Relaxed structures from a DFT study of these cases:
- the reaction Ru(EtCp)2 → Ru(EtCp)* + EtCp* (Ru(EtCp)2 = bis(ethylcyclopentadienyl)ruthenium) on amorphous HfO2 with 6.7 OH per nm²
- the reaction O-H* + Ru(EtCp)2 → O-Ru(EtCp)* + EtCpH (Ru(EtCp)2 = bis(ethylcyclopentadienyl)ruthenium) on amorphous HfO2 with 6.7 OH per nm²
- bis(ethylcyclopentadienyl)ruthenium adsorbed on amorphous HfO2 with 6.7 OH per nm²

They can include metastable forms and reference structures, such as a clean host or a free molecule. Learned potentials proposed many of the starting structures, and made any amorphous part.

A slab (C14H32Hf28O63Ru), relaxed in r2SCAN+rVV10 with the first 49 atoms held:
138
Lattice="11.0452 0 0 -0.3012 10.8186 0 0 0 35" pbc="T T F"
H 3.936 6.808 6
O 4.146 7.474 6.655
H 0.503 1.544 7.021
H 2.618 3.776 7.006
O 1.034 0.885 7.479
O 1.971 3.436 7.627
H 6.892 8.544 7.691
O 1.544 9.102 7.87
O 9.528 8.735 8.066
Hf 3.057 7.979 8.209
H 4.377 10.627 8.22
O 2.018 6.307 8.3
O 4.565 9.685 8.312
O 6.901 8.256 8.61
Hf -0.088 9.996 8.558
O 10.165 4.413 8.75
Hf 2.333 1.742 8.914
O 4.261 1.958 8.916
Hf 1.026 4.792 8.981
H 6.879 6.044 8.958
O 9.872 0.572 9.287
O 6.962 5.309 9.578
O 7.57 2.533 9.751
Hf 8.725 8.243 9.782
O 1.72 0.124 9.932
Hf 5.617 9.168 10.042
O 1.548 3.061 10.13
Hf 8.717 4.309 10.109
O 3.958 7.954 10.117
Hf 5.618 2.347 10.356
O 9.403 6.454 10.39
O 10.53 9.066 10.431
O 5.564 0.263 10.567
Hf 8.797 1.012 10.78
O 7.66 9.826 10.836
O 0.983 5.385 10.872
O 5.046 4.194 10.951
O 6.887 7.56 10.973
O 9.74 2.813 11.216
Hf 6.206 5.764 11.69
O 1.466 8.172 11.661
Hf 0.732 10.249 11.7
Hf -0.152 6.857 11.828
Hf 0.517 3.438 11.92
O 7.726 4.499 11.956
O 4.279 2.08 12.061
O 6.846 1.814 12.203
Hf 3.387 7.977 12.179
O 5.192 9.052 12.168
O 9.969 0.159 12.252
O 0.986 1.48 12.339
O 4.173 6.113 12.327
Hf 5.15 0.299 12.636
O 10.303 5.039 12.601
O 2.801 10.178 12.551
Hf 7.383 8.701 12.744
Hf 4.024 4.003 12.765
O 9.408 8.092 12.789
O 2.087 3.872 13.165
O 6.736 6.887 13.466
O 6.687 10.461 13.492
Hf 7.485 3.127 13.603
O 5.77 4.239 13.607
O 0.458 9.905 13.728
O 0.392 6.872 13.924
Hf 10.794 1.062 13.984
O 8.862 1.718 14.231
O -0.073 3.154 14.237
O 3.017 8.111 14.244
O 4.436 0.165 14.534
Hf 10.226 5.155 14.589
Hf 10.162 8.592 14.748
O 8.279 4.706 14.779
O 7.944 8.766 14.832
Hf 2.255 10.092 14.764
H 5.795 4.874 14.91
O 3.202 5.2 15.023
Hf 7.918 0.136 15.142
O 1.566 1.224 15.08
O 6.584 1.878 15.113
Hf 1.863 3.331 15.17
O 3.893 2.852 15.304
Hf 7.417 6.707 15.373
Hf 1.933 6.803 15.383
O 9.633 10.515 15.382
O 9.456 6.843 15.621
O 0.751 5.048 15.828
O 5.882 5.316 15.831
O 0.995 8.625 15.865
Hf 4.94 1.339 16.099
H 10.014 2.177 16.623
O 3.119 10.694 16.716
O 6.242 10.687 16.704
Hf 4.199 4.675 16.81
O 6.58 7.684 16.919
H 6.14 9.749 16.963
H 7.536 3.973 17.086
O 2.965 6.463 17.176
O 2.366 3.579 17.263
H 8.677 1.421 17.482
H 5.973 7.176 17.481
H 2.512 10.751 17.459
C 9.62 1.969 17.626
O 5.133 2.839 17.588
H 1.69 4.143 17.66
H 10.777 0.166 17.849
C 8.24 4.161 17.883
H 3.167 6.931 17.99
H 5.862 2.954 18.219
C 9.298 3.279 18.272
C 10.611 1.101 18.385
H 0.53 1.608 18.479
O 4.952 5.543 18.476
H 7.707 6.232 18.583
C 8.335 5.357 18.667
H 5.688 5.139 18.953
C 10.034 3.931 19.311
H 10.242 0.875 19.389
C 9.442 5.208 19.552
H 10.885 3.52 19.833
Ru 7.978 3.646 19.991
H 6.693 1.002 20.053
H 5.044 3.151 20.146
H 9.775 5.934 20.277
C 6.837 1.894 20.645
C 5.977 3.036 20.678
H 5.13 5.547 21.216
H 7.365 6.655 21.244
C 7.908 2.136 21.556
C 6.513 3.992 21.6
H 8.725 1.463 21.767
C 5.865 5.286 21.982
C 7.709 3.424 22.141
C 6.838 6.443 22.176
H 6.309 7.345 22.486
H 8.358 3.889 22.867
H 5.301 5.127 22.91
H 7.585 6.217 22.939

A slab (C14H32Hf28O63Ru), relaxed in r2SCAN+rVV10 with the first 49 atoms held:
138
Lattice="11.0452 0 0 -0.3012 10.8186 0 0 0 35" pbc="T T F"
H 3.936 6.808 6
O 4.146 7.474 6.655
H 0.503 1.544 7.021
H 2.618 3.776 7.006
O 1.034 0.885 7.479
O 1.971 3.436 7.627
H 6.892 8.544 7.691
O 1.544 9.102 7.87
O 9.528 8.735 8.066
Hf 3.057 7.979 8.209
H 4.377 10.627 8.22
O 2.018 6.307 8.3
O 4.565 9.685 8.312
O 6.901 8.256 8.61
Hf -0.088 9.996 8.558
O 10.165 4.413 8.75
Hf 2.333 1.742 8.914
O 4.261 1.958 8.916
Hf 1.026 4.792 8.981
H 6.879 6.044 8.958
O 9.872 0.572 9.287
O 6.962 5.309 9.578
O 7.57 2.533 9.751
Hf 8.725 8.243 9.782
O 1.72 0.124 9.932
Hf 5.617 9.168 10.042
O 1.548 3.061 10.13
Hf 8.717 4.309 10.109
O 3.958 7.954 10.117
Hf 5.618 2.347 10.356
O 9.403 6.454 10.39
O 10.53 9.066 10.431
O 5.564 0.263 10.567
Hf 8.797 1.012 10.78
O 7.66 9.826 10.836
O 0.983 5.385 10.872
O 5.046 4.194 10.951
O 6.887 7.56 10.973
O 9.74 2.813 11.216
Hf 6.206 5.764 11.69
O 1.466 8.172 11.661
Hf 0.732 10.249 11.7
Hf -0.152 6.857 11.828
Hf 0.517 3.438 11.92
O 7.726 4.499 11.956
O 4.279 2.08 12.061
O 6.846 1.814 12.203
Hf 3.387 7.977 12.179
O 5.192 9.052 12.168
O 9.963 0.163 12.26
O 0.982 1.481 12.343
O 4.172 6.112 12.328
O 2.797 10.178 12.548
Hf 5.152 0.299 12.634
O 10.304 5.037 12.602
Hf 7.384 8.699 12.743
Hf 4.024 4.003 12.768
O 9.408 8.088 12.792
O 2.085 3.877 13.166
O 6.726 6.891 13.463
O 6.691 10.461 13.487
Hf 7.488 3.128 13.6
O 5.775 4.239 13.601
O 0.454 9.905 13.731
O 0.394 6.872 13.923
Hf 10.794 1.065 13.994
O 8.862 1.725 14.243
O -0.07 3.155 14.245
O 3.02 8.113 14.243
O 4.432 0.161 14.527
Hf 10.234 5.151 14.589
O 8.282 4.717 14.77
Hf 10.163 8.593 14.753
O 7.947 8.765 14.832
Hf 2.254 10.09 14.762
H 5.808 4.861 14.904
O 3.214 5.207 15.019
Hf 7.918 0.136 15.136
O 1.573 1.225 15.076
O 6.576 1.872 15.109
Hf 1.866 3.33 15.168
O 3.898 2.853 15.282
Hf 7.427 6.698 15.368
Hf 1.937 6.804 15.383
O 9.633 10.521 15.399
O 9.467 6.839 15.629
O 0.762 5.055 15.827
O 5.9 5.296 15.827
O 0.996 8.623 15.866
Hf 4.928 1.335 16.09
O 3.123 10.682 16.711
O 6.228 10.665 16.679
Hf 4.208 4.682 16.801
H 7.457 3.549 16.932
H 6.123 9.732 16.949
O 6.661 7.62 16.968
O 2.968 6.459 17.184
O 2.377 3.584 17.255
H 6.08 7.101 17.548
H 2.518 10.742 17.456
O 5.095 2.832 17.588
C 8.265 3.344 17.616
H 1.691 4.143 17.641
H 0.26 0.231 17.653
H 8.196 1.11 17.875
H 9.12 5.383 18.007
H 3.2 6.955 17.973
C 8.685 2.055 18.075
C 9.156 4.315 18.167
H 1.373 1.427 18.327
H 5.787 2.904 18.267
O 5.014 5.564 18.439
C 0.687 0.615 18.582
H 5.807 5.171 18.821
C 9.835 2.218 18.912
C 10.12 3.621 18.962
H 6.118 0.542 19.103
H 0.95 10.625 19.057
C 10.637 1.118 19.529
H 10.923 4.074 19.526
H 9.968 0.292 19.792
Ru 8.142 3.269 19.808
H 4.638 1.034 19.936
C 5.538 0.421 20.019
H 4.927 10.195 20.082
H 5.186 3.388 20.258
H 0.039 1.475 20.46
C 6.149 3.384 20.749
H 6.629 5.57 20.869
C 6.904 4.549 21.091
C 6.373 0.809 21.232
C 6.838 2.231 21.249
H 7.249 0.157 21.3
C 8.064 4.126 21.804
C 8.021 2.702 21.901
H 5.792 0.632 22.146
H 8.833 4.768 22.203
H 8.755 2.075 22.386

A slab (C14H32Hf28O63Ru), relaxed in r2SCAN+rVV10 with the first 49 atoms held:
138
Lattice="11.0452 0 0 -0.3012 10.8186 0 0 0 35" pbc="T T F"
H 3.936 6.808 6
O 4.146 7.474 6.655
H 0.503 1.544 7.021
H 2.618 3.776 7.006
O 1.034 0.885 7.479
O 1.971 3.436 7.627
H 6.892 8.544 7.691
O 1.544 9.102 7.87
O 9.528 8.735 8.066
Hf 3.057 7.979 8.209
H 4.377 10.627 8.22
O 2.018 6.307 8.3
O 4.565 9.685 8.312
O 6.901 8.256 8.61
Hf -0.088 9.996 8.558
O 10.165 4.413 8.75
Hf 2.333 1.742 8.914
O 4.261 1.958 8.916
Hf 1.026 4.792 8.981
H 6.879 6.044 8.958
O 9.872 0.572 9.287
O 6.962 5.309 9.578
O 7.57 2.533 9.751
Hf 8.725 8.243 9.782
O 1.72 0.124 9.932
Hf 5.617 9.168 10.042
O 1.548 3.061 10.13
Hf 8.717 4.309 10.109
O 3.958 7.954 10.117
Hf 5.618 2.347 10.356
O 9.403 6.454 10.39
O 10.53 9.066 10.431
O 5.564 0.263 10.567
Hf 8.797 1.012 10.78
O 7.66 9.826 10.836
O 0.983 5.385 10.872
O 5.046 4.194 10.951
O 6.887 7.56 10.973
O 9.74 2.813 11.216
Hf 6.206 5.764 11.69
O 1.466 8.172 11.661
Hf 0.732 10.249 11.7
Hf -0.152 6.857 11.828
Hf 0.517 3.438 11.92
O 7.726 4.499 11.956
O 4.279 2.08 12.061
O 6.846 1.814 12.203
Hf 3.387 7.977 12.179
O 5.192 9.052 12.168
O 9.968 0.159 12.254
O 0.985 1.48 12.341
O 4.173 6.113 12.329
O 2.802 10.177 12.55
Hf 5.148 0.299 12.635
O 10.304 5.038 12.602
Hf 7.384 8.701 12.742
Hf 4.023 4.005 12.763
O 9.408 8.091 12.786
O 2.088 3.868 13.168
O 6.735 6.885 13.466
O 6.687 10.462 13.486
Hf 7.484 3.127 13.605
O 5.767 4.234 13.61
O 0.459 9.905 13.728
O 0.392 6.872 13.924
Hf 10.796 1.063 13.986
O 8.863 1.721 14.232
O -0.071 3.154 14.242
O 3.018 8.11 14.244
O 4.429 0.176 14.532
Hf 10.225 5.154 14.59
Hf 10.162 8.591 14.747
O 8.277 4.708 14.775
O 7.946 8.766 14.826
Hf 2.255 10.091 14.764
H 5.794 4.866 14.921
O 3.204 5.195 15.027
Hf 7.919 0.133 15.134
O 1.569 1.224 15.08
O 6.587 1.88 15.124
Hf 1.865 3.332 15.175
O 3.895 2.85 15.329
Hf 7.411 6.704 15.37
Hf 1.935 6.801 15.384
O 9.634 10.514 15.383
O 9.452 6.844 15.618
O 0.75 5.052 15.828
O 5.883 5.309 15.84
O 0.995 8.623 15.866
Hf 4.944 1.329 16.106
H 10.06 2.088 16.681
O 3.121 10.683 16.717
O 6.228 10.656 16.666
Hf 4.197 4.667 16.82
O 6.553 7.706 16.895
H 6.134 9.714 16.922
H 7.504 3.84 17.114
O 2.965 6.458 17.18
O 2.354 3.586 17.27
H 8.706 1.372 17.537
H 5.946 7.2 17.459
H 2.514 10.735 17.461
O 5.119 2.822 17.615
C 9.647 1.92 17.685
H 1.678 4.158 17.655
C 8.251 4.104 17.848
H 10.777 0.112 17.992
H 3.172 6.931 17.99
H 5.817 2.93 18.277
C 9.33 3.26 18.265
H 7.766 6.245 18.355
C 10.622 1.073 18.486
C 8.404 5.381 18.478
O 4.963 5.542 18.474
H 0.547 1.571 18.56
H 5.723 5.168 18.937
H 7.274 0.697 18.976
C 10.134 4.019 19.175
C 9.569 5.325 19.298
H 10.249 0.899 19.497
H -0.025 3.664 19.679
H 6.752 9.944 19.742
C 6.87 0.195 19.854
H 5.788 0.346 19.852
H 9.953 6.129 19.906
Ru 8.125 3.869 20.023
H 5.394 2.692 20.315
C 6.265 3.034 20.854
H 8.571 0.487 21.148
C 7.507 0.741 21.123
H 5.787 5.195 21.206
C 7.363 2.221 21.286
C 6.46 4.362 21.348
H 7.061 0.254 21.999
C 8.236 3.066 22.042
C 7.68 4.38 22.086
H 9.156 2.749 22.511
H 8.107 5.236 22.585

A slab (C14H32Hf28O63Ru), relaxed in r2SCAN+rVV10 with the first 49 atoms held:
138
Lattice="11.0452 0 0 -0.3012 10.8186 0 0 0 35" pbc="T T F"
H 3.936 6.808 6
O 4.146 7.474 6.655
H 0.503 1.544 7.021
H 2.618 3.776 7.006
O 1.034 0.885 7.479
O 1.971 3.436 7.627
H 6.892 8.544 7.691
O 1.544 9.102 7.87
O 9.528 8.735 8.066
Hf 3.057 7.979 8.209
H 4.377 10.627 8.22
O 2.018 6.307 8.3
O 4.565 9.685 8.312
O 6.901 8.256 8.61
Hf -0.088 9.996 8.558
O 10.165 4.413 8.75
Hf 2.333 1.742 8.914
O 4.261 1.958 8.916
Hf 1.026 4.792 8.981
H 6.879 6.044 8.958
O 9.872 0.572 9.287
O 6.962 5.309 9.578
O 7.57 2.533 9.751
Hf 8.725 8.243 9.782
O 1.72 0.124 9.932
Hf 5.617 9.168 10.042
O 1.548 3.061 10.13
Hf 8.717 4.309 10.109
O 3.958 7.954 10.117
Hf 5.618 2.347 10.356
O 9.403 6.454 10.39
O 10.53 9.066 10.431
O 5.564 0.263 10.567
Hf 8.797 1.012 10.78
O 7.66 9.826 10.836
O 0.983 5.385 10.872
O 5.046 4.194 10.951
O 6.887 7.56 10.973
O 9.74 2.813 11.216
Hf 6.206 5.764 11.69
O 1.466 8.172 11.661
Hf 0.732 10.249 11.7
Hf -0.152 6.857 11.828
Hf 0.517 3.438 11.92
O 7.726 4.499 11.956
O 4.279 2.08 12.061
O 6.846 1.814 12.203
Hf 3.387 7.977 12.179
O 5.192 9.052 12.168
O 9.966 0.162 12.257
O 0.984 1.481 12.345
O 4.171 6.112 12.327
O 2.798 10.176 12.546
Hf 5.15 0.299 12.635
O 10.306 5.038 12.603
Hf 7.383 8.699 12.743
Hf 4.023 4.004 12.766
O 9.409 8.088 12.793
O 2.086 3.875 13.168
O 6.724 6.892 13.463
O 6.69 10.461 13.487
Hf 7.486 3.127 13.601
O 5.772 4.239 13.603
O 0.455 9.904 13.731
O 0.396 6.871 13.925
Hf 10.794 1.065 13.994
O 8.862 1.724 14.233
O -0.07 3.155 14.245
O 3.022 8.111 14.243
O 4.425 0.158 14.528
Hf 10.234 5.15 14.591
O 8.279 4.724 14.758
Hf 10.163 8.592 14.753
O 7.947 8.764 14.831
Hf 2.25 10.084 14.764
H 5.806 4.86 14.909
O 3.219 5.202 15.022
Hf 7.921 0.137 15.135
O 1.569 1.223 15.084
O 6.574 1.869 15.107
Hf 1.867 3.326 15.17
O 3.899 2.849 15.295
Hf 7.426 6.697 15.365
Hf 1.943 6.799 15.382
O 9.635 10.519 15.394
O 9.466 6.839 15.63
O 0.767 5.055 15.825
O 5.901 5.293 15.833
O 1.001 8.621 15.867
Hf 4.93 1.327 16.09
O 6.217 10.645 16.661
O 3.117 10.683 16.717
Hf 4.21 4.672 16.808
H 6.119 9.71 16.929
H 7.398 3.691 16.971
O 6.649 7.627 16.959
O 2.979 6.454 17.184
O 2.376 3.583 17.255
C 8.28 3.413 17.524
H 6.076 7.108 17.547
H 2.525 10.738 17.472
H 8.177 1.167 17.61
O 5.098 2.815 17.601
H 1.69 4.152 17.624
C 8.725 2.081 17.801
H 0.19 0.565 17.856
C 9.26 4.312 18.044
H 9.231 5.391 17.994
H 3.198 6.943 17.981
H 5.789 2.871 18.277
C 9.987 2.142 18.474
O 5.006 5.537 18.462
C 10.302 3.53 18.636
C 10.845 0.961 18.805
H 5.778 5.146 18.885
H 6.222 0.517 19.031
H 0.127 3.92 19.142
H 10.215 0.167 19.218
H 1.657 1.973 19.285
C 0.957 1.272 19.745
Ru 8.43 3.139 19.682
H 1.507 0.362 19.994
C 5.747 0.353 19.999
H 5.104 10.135 20.029
H 4.866 0.996 20.062
H 5.536 3.28 20.403
H 0.598 1.711 20.679
C 6.54 3.232 20.803
H 7.091 5.398 20.993
C 6.73 0.633 21.127
C 7.353 4.361 21.136
H 7.281 10.771 21.052
C 7.241 2.038 21.175
C 8.49 2.447 21.741
C 8.562 3.874 21.718
H 6.25 0.414 22.09
H 9.246 1.777 22.125
H 9.381 4.478 22.077

A slab (C14H32Hf28O63Ru), relaxed in r2SCAN+rVV10 with the first 49 atoms held:
138
Lattice="11.0452 0 0 -0.3012 10.8186 0 0 0 35" pbc="T T F"
H 3.936 6.808 6
O 4.146 7.474 6.655
H 0.503 1.544 7.021
H 2.618 3.776 7.006
O 1.034 0.885 7.479
O 1.971 3.436 7.627
H 6.892 8.544 7.691
O 1.544 9.102 7.87
O 9.528 8.735 8.066
Hf 3.057 7.979 8.209
H 4.377 10.627 8.22
O 2.018 6.307 8.3
O 4.565 9.685 8.312
O 6.901 8.256 8.61
Hf -0.088 9.996 8.558
O 10.165 4.413 8.75
Hf 2.333 1.742 8.914
O 4.261 1.958 8.916
Hf 1.026 4.792 8.981
H 6.879 6.044 8.958
O 9.872 0.572 9.287
O 6.962 5.309 9.578
O 7.57 2.533 9.751
Hf 8.725 8.243 9.782
O 1.72 0.124 9.932
Hf 5.617 9.168 10.042
O 1.548 3.061 10.13
Hf 8.717 4.309 10.109
O 3.958 7.954 10.117
Hf 5.618 2.347 10.356
O 9.403 6.454 10.39
O 10.53 9.066 10.431
O 5.564 0.263 10.567
Hf 8.797 1.012 10.78
O 7.66 9.826 10.836
O 0.983 5.385 10.872
O 5.046 4.194 10.951
O 6.887 7.56 10.973
O 9.74 2.813 11.216
Hf 6.206 5.764 11.69
O 1.466 8.172 11.661
Hf 0.732 10.249 11.7
Hf -0.152 6.857 11.828
Hf 0.517 3.438 11.92
O 7.726 4.499 11.956
O 4.279 2.08 12.061
O 6.846 1.814 12.203
Hf 3.387 7.977 12.179
O 5.192 9.052 12.168
O 9.968 0.163 12.257
O 0.986 1.481 12.345
O 4.171 6.113 12.328
O 2.798 10.179 12.549
Hf 5.147 0.298 12.633
O 10.306 5.039 12.601
Hf 7.383 8.695 12.744
Hf 4.025 4.003 12.768
O 9.409 8.09 12.796
O 2.086 3.879 13.166
O 6.726 6.89 13.465
O 6.687 10.458 13.485
Hf 7.49 3.129 13.595
O 5.776 4.24 13.601
O 0.456 9.907 13.733
O 0.399 6.871 13.924
Hf 10.795 1.065 13.993
O 8.861 1.72 14.236
O -0.069 3.155 14.24
O 3.022 8.114 14.244
O 4.434 0.157 14.531
Hf 10.237 5.153 14.59
O 8.284 4.724 14.756
Hf 10.165 8.595 14.756
O 7.942 8.763 14.837
Hf 2.254 10.088 14.765
H 5.805 4.868 14.902
O 3.217 5.206 15.021
Hf 7.912 0.132 15.131
O 1.569 1.227 15.087
O 6.579 1.877 15.104
Hf 1.868 3.333 15.167
O 3.899 2.854 15.281
Hf 7.435 6.697 15.373
Hf 1.942 6.801 15.383
O 9.628 10.521 15.397
O 9.473 6.841 15.627
O 0.765 5.052 15.829
O 5.9 5.301 15.827
O 1.002 8.624 15.866
Hf 4.936 1.341 16.088
O 3.125 10.69 16.717
O 6.241 10.695 16.698
Hf 4.215 4.679 16.807
H 7.507 3.727 16.896
O 6.691 7.599 16.995
H 6.148 9.77 16.992
H 9.019 1.474 17.139
O 2.987 6.464 17.178
O 2.387 3.585 17.254
H 2.525 10.733 17.467
O 5.12 2.83 17.587
C 8.351 3.589 17.552
H 6.105 7.082 17.572
C 9.151 2.412 17.657
H 1.702 4.137 17.652
H 0.941 1.623 18.048
H 3.199 6.944 17.982
H 5.891 2.893 18.177
C 8.916 4.569 18.426
O 4.998 5.543 18.467
C 10.214 2.642 18.586
H 8.557 5.579 18.567
H 8.4 10.387 18.704
C 0.253 1.659 18.903
H 5.729 5.129 18.937
H 10.855 0.661 18.974
C 10.057 3.986 19.063
H 6.177 0.792 19.545
H 7.089 9.511 19.484
Ru 8.277 2.834 19.602
H 8.731 8.897 19.596
C 8.133 9.809 19.591
H 10.688 4.476 19.789
H 1.591 2.923 20.052
C 6.713 1.439 20.224
C 1.041 1.986 20.164
H 5.419 3.27 20.305
H 1.772 1.205 20.38
C 6.323 2.762 20.607
C 7.931 1.108 20.902
C 8.361 10.621 20.861
H 0.378 2.081 21.027
H 9.43 10.815 20.998
C 7.303 3.262 21.516
C 8.287 2.244 21.697
H 8.052 10.026 21.729
H 7.296 4.233 21.987
H 9.161 2.314 22.328

A slab (C14H32Hf28O63Ru), relaxed in r2SCAN+rVV10 with the first 49 atoms held:
138
Lattice="11.0452 0 0 -0.3012 10.8186 0 0 0 35" pbc="T T F"
H 3.936 6.808 6
O 4.146 7.474 6.655
H 0.503 1.544 7.021
H 2.618 3.776 7.006
O 1.034 0.885 7.479
O 1.971 3.436 7.627
H 6.892 8.544 7.691
O 1.544 9.102 7.87
O 9.528 8.735 8.066
Hf 3.057 7.979 8.209
H 4.377 10.627 8.22
O 2.018 6.307 8.3
O 4.565 9.685 8.312
O 6.901 8.256 8.61
Hf -0.088 9.996 8.558
O 10.165 4.413 8.75
Hf 2.333 1.742 8.914
O 4.261 1.958 8.916
Hf 1.026 4.792 8.981
H 6.879 6.044 8.958
O 9.872 0.572 9.287
O 6.962 5.309 9.578
O 7.57 2.533 9.751
Hf 8.725 8.243 9.782
O 1.72 0.124 9.932
Hf 5.617 9.168 10.042
O 1.548 3.061 10.13
Hf 8.717 4.309 10.109
O 3.958 7.954 10.117
Hf 5.618 2.347 10.356
O 9.403 6.454 10.39
O 10.53 9.066 10.431
O 5.564 0.263 10.567
Hf 8.797 1.012 10.78
O 7.66 9.826 10.836
O 0.983 5.385 10.872
O 5.046 4.194 10.951
O 6.887 7.56 10.973
O 9.74 2.813 11.216
Hf 6.206 5.764 11.69
O 1.466 8.172 11.661
Hf 0.732 10.249 11.7
Hf -0.152 6.857 11.828
Hf 0.517 3.438 11.92
O 7.726 4.499 11.956
O 4.279 2.08 12.061
O 6.846 1.814 12.203
Hf 3.387 7.977 12.179
O 5.192 9.052 12.168
O 9.958 0.166 12.262
O 0.982 1.479 12.341
O 4.172 6.112 12.329
O 2.798 10.177 12.546
Hf 5.148 0.299 12.636
O 10.296 5.037 12.591
Hf 7.381 8.694 12.745
Hf 4.023 4.006 12.765
O 9.406 8.091 12.789
O 2.087 3.873 13.163
O 6.731 6.883 13.467
O 6.689 10.458 13.487
Hf 7.478 3.122 13.612
O 5.769 4.233 13.61
O 0.454 9.905 13.728
O 0.397 6.869 13.913
Hf 10.787 1.066 13.991
O -0.073 3.157 14.232
O 3.022 8.113 14.242
O 8.857 1.726 14.271
O 4.425 0.155 14.532
Hf 10.229 5.153 14.574
Hf 10.16 8.593 14.746
O 8.283 4.699 14.793
O 7.939 8.758 14.837
Hf 2.248 10.084 14.764
H 5.793 4.863 14.921
O 3.211 5.194 15.018
Hf 7.91 0.12 15.141
O 1.561 1.224 15.083
O 6.564 1.858 15.105
Hf 1.865 3.33 15.166
O 3.89 2.845 15.309
Hf 7.424 6.685 15.377
Hf 1.941 6.797 15.373
O 9.628 10.517 15.379
O 9.466 6.838 15.61
O 0.754 5.055 15.814
O 5.884 5.304 15.839
O 0.991 8.613 15.86
Hf 4.926 1.324 16.098
O 3.108 10.676 16.714
O 6.233 10.668 16.699
Hf 4.203 4.667 16.817
O 6.667 7.619 16.977
H 6.139 9.735 16.974
O 2.972 6.462 17.169
H 8.369 2.259 17.263
O 2.347 3.606 17.254
H 9.662 4.479 17.251
H -0.177 10.734 17.545
H 2.511 10.724 17.467
O 5.052 2.808 17.612
H 1.682 4.204 17.619
H 6.095 7.105 17.569
H 9.527 8.618 17.671
H 8.49 5.609 17.916
H 3.173 6.928 17.985
C 9.261 4.873 18.189
H 8.571 10.008 18.209
C 8.201 2.506 18.304
H 5.731 2.821 18.297
H 10.796 6.383 18.337
C 9.444 9.393 18.437
O 4.949 5.536 18.484
C 10.706 10.242 18.508
H 1.153 2.113 18.678
H 0.523 9.578 18.66
C 8.604 3.741 18.908
C 10.37 5.585 18.949
H 5.613 5.123 19.042
H 7.093 0.735 19.125
H 0.114 4.878 19.215
C 7.51 1.718 19.282
H 9.246 8.878 19.38
C 0.622 1.723 19.536
C 11.003 0.454 19.593
H 10.001 6.03 19.875
Ru 9.545 2.058 19.957
C 8.156 3.712 20.269
C 7.482 2.471 20.5
C 0.486 2.365 20.804
C 10.454 0.326 20.909
H 8.309 4.492 21
H 0.88 3.334 21.073
H 9.58 10.306 21.276
H 7.037 2.152 21.431
C 10.779 1.5 21.655
H 10.498 1.702 22.678

A slab (C7H22Hf28O63Ru), relaxed in r2SCAN+rVV10 with the first 49 atoms held:
121
Lattice="11.0452 0 0 -0.3012 10.8186 0 0 0 35" pbc="T T F"
H 3.936 6.808 6
O 4.146 7.474 6.655
H 0.503 1.544 7.021
H 2.618 3.776 7.006
O 1.034 0.885 7.479
O 1.971 3.436 7.627
H 6.892 8.544 7.691
O 1.544 9.102 7.87
O 9.528 8.735 8.066
Hf 3.057 7.979 8.209
H 4.377 10.627 8.22
O 2.018 6.307 8.3
O 4.565 9.685 8.312
O 6.901 8.256 8.61
Hf -0.088 9.996 8.558
O 10.165 4.413 8.75
Hf 2.333 1.742 8.914
O 4.261 1.958 8.916
Hf 1.026 4.792 8.981
H 6.879 6.044 8.958
O 9.872 0.572 9.287
O 6.962 5.309 9.578
O 7.57 2.533 9.751
Hf 8.725 8.243 9.782
O 1.72 0.124 9.932
Hf 5.617 9.168 10.042
O 1.548 3.061 10.13
Hf 8.717 4.309 10.109
O 3.958 7.954 10.117
Hf 5.618 2.347 10.356
O 9.403 6.454 10.39
O 10.53 9.066 10.431
O 5.564 0.263 10.567
Hf 8.797 1.012 10.78
O 7.66 9.826 10.836
O 0.983 5.385 10.872
O 5.046 4.194 10.951
O 6.887 7.56 10.973
O 9.74 2.813 11.216
Hf 6.206 5.764 11.69
O 1.466 8.172 11.661
Hf 0.732 10.249 11.7
Hf -0.152 6.857 11.828
Hf 0.517 3.438 11.92
O 7.726 4.499 11.956
O 4.279 2.08 12.061
O 6.846 1.814 12.203
Hf 3.387 7.977 12.179
O 5.192 9.052 12.168
O 9.995 0.163 12.236
O 4.184 6.123 12.348
O 1.013 1.494 12.354
Hf 5.146 0.291 12.631
O 10.286 5.043 12.589
O 2.79 10.178 12.552
Hf 4.032 3.963 12.821
O 9.41 8.098 12.811
Hf 7.377 8.707 12.758
O 2.058 4.013 13.136
O 6.749 6.906 13.474
O 6.689 10.477 13.52
Hf 7.5 3.165 13.581
O 5.81 4.292 13.603
O 0.457 9.906 13.731
O 0.408 6.867 13.924
Hf 10.79 1.061 13.971
O 8.848 1.709 14.205
O -0.076 3.156 14.206
O 3.018 8.1 14.249
O 4.474 0.053 14.532
Hf 10.251 5.169 14.572
O 3.845 2.776 14.809
O 8.306 4.727 14.787
Hf 10.174 8.597 14.756
Hf 2.257 10.056 14.753
H 5.796 4.942 14.909
O 7.945 8.777 14.869
O 1.536 1.23 15.094
Hf 1.864 3.334 15.091
O 3.244 5.191 15.095
Hf 7.921 0.167 15.173
O 6.599 1.946 15.191
Hf 7.46 6.724 15.393
Hf 1.957 6.775 15.393
O 9.632 10.534 15.383
O 9.501 6.843 15.636
O 0.766 5.018 15.829
O 5.888 5.391 15.829
O 1.007 8.619 15.862
Hf 4.742 1.457 15.986
H 10.044 2.193 16.649
O 6.423 0.089 16.749
O 3.045 10.793 16.709
Hf 4.284 4.722 16.884
O 2.519 3.44 17.148
O 6.837 7.562 17.092
H 8.813 4.55 17.22
O 2.948 6.489 17.21
O 5.18 2.903 17.347
H 6.036 10.127 17.313
H 2.671 0.147 17.372
Ru 7.233 2.132 17.371
H 0.274 0.268 17.535
C 9.344 2.366 17.452
H 1.821 3.884 17.645
H 6.243 7.076 17.682
C 8.699 3.62 17.752
H 8.727 10.154 17.782
H 3.07 6.974 18.029
C 8.939 1.397 18.43
C 10.662 10.731 18.505
O 4.902 5.591 18.587
H -0.043 9.701 18.621
C 9.135 10.805 18.562
C 7.906 3.416 18.917
H 5.433 5.032 19.158
H 0.366 0.524 19.292
C 8.032 2.059 19.336
H 7.271 4.162 19.37
H 8.767 10.396 19.507
H 7.549 1.6 20.185
